Relaxed crystal structures

BaLa2Cr2TiO9 (Cmmm), relaxed in r2SCAN+U:
{"group": "Cmmm", "cell": {"a": 5.571, "b": 16.546, "c": 3.916}, "sites": [["Ba", "2a", 0, 0, 0], ["La", "4i", 0, 0.329, 0], ["Cr", "4j", 0, 0.1672, 0.5], ["Ti", "2c", 0.5, 0, 0.5], ["O", "2b", 0.5, 0, 0], ["O", "4f", 0.25, 0.25, 0.5], ["O", "4i", 0, 0.1738, 0], ["O", "8q", 0.2375, 0.4135, 0.5]]}

BaCr2O4 (P21/m), relaxed in r2SCAN+U:
{"group": "P2_1/m", "cell": {"a": 5.172, "b": 5.927, "c": 6.357, "beta": 104.32}, "sites": [["Ba", "2e", 0.7134, 0.25, 0.5047], ["Cr", "2a", 0, 0, 0], ["Cr", "2e", 0.495, 0.25, -0.0094], ["O", "4f", 0.3867, 0.0033, 0.1741], ["O", "2e", 0.8803, 0.25, 0.161], ["O", "2e", 0.117, 0.25, 0.8283]]}

LaCr3O6 (C2/m), relaxed in r2SCAN+U:
{"group": "C2/m", "cell": {"a": 5.1, "b": 8.771, "c": 5.917, "beta": 105.8}, "sites": [["La", "2c", 0, 0, 0.5], ["Cr", "2b", 0, 0.5, 0], ["Cr", "4g", 0, 0.172, 0], ["O", "4i", 0.2194, 0, 0.1812], ["O", "8j", 0.2303, 0.3364, 0.1884]]}

BaLa2Cr2TiO9 (P-3m1), relaxed in r2SCAN+U:
{"group": "P-3m1", "cell": {"a": 5.541, "c": 6.78}, "sites": [["Ba", "1b", 0, 0, 0.5], ["La", "2d", "1/3", "2/3", 0.8217], ["Ti", "1a", 0, 0, 0], ["Cr", "2d", "1/3", "2/3", 0.3344], ["O", "3f", 0.5, 0, 0.5], ["O", "6i", 0.1695, 0.8305, 0.1571]]}

BaLaCrO4 (I4mm), relaxed in r2SCAN+U:
{"group": "I4mm", "cell": {"a": 3.934, "c": 12.771}, "sites": [["Cr", "2a", 0, 0, 0], ["La", "2a", 0, 0, 0.362], ["Ba", "2a", 0, 0, 0.6449], ["O", "2a", 0, 0, 0.1713], ["O", "2a", 0, 0, 0.8441], ["O", "4b", 0, 0.5, -0.0097]]}

BaLaCrO4 (Cmc21), relaxed in r2SCAN+U:
{"group": "Cmc2_1", "cell": {"a": 5.536, "b": 12.823, "c": 5.592}, "sites": [["Cr", "4a", 0, 0.2499, 0], ["La", "4a", 0, 0.6159, -0.0144], ["Ba", "4a", 0, 0.8989, -0.0021], ["O", "4a", 0, 0.425, 0.0444], ["O", "4a", 0, 0.0985, -0.0108], ["O", "8b", 0.2529, 0.245, 0.2475]]}
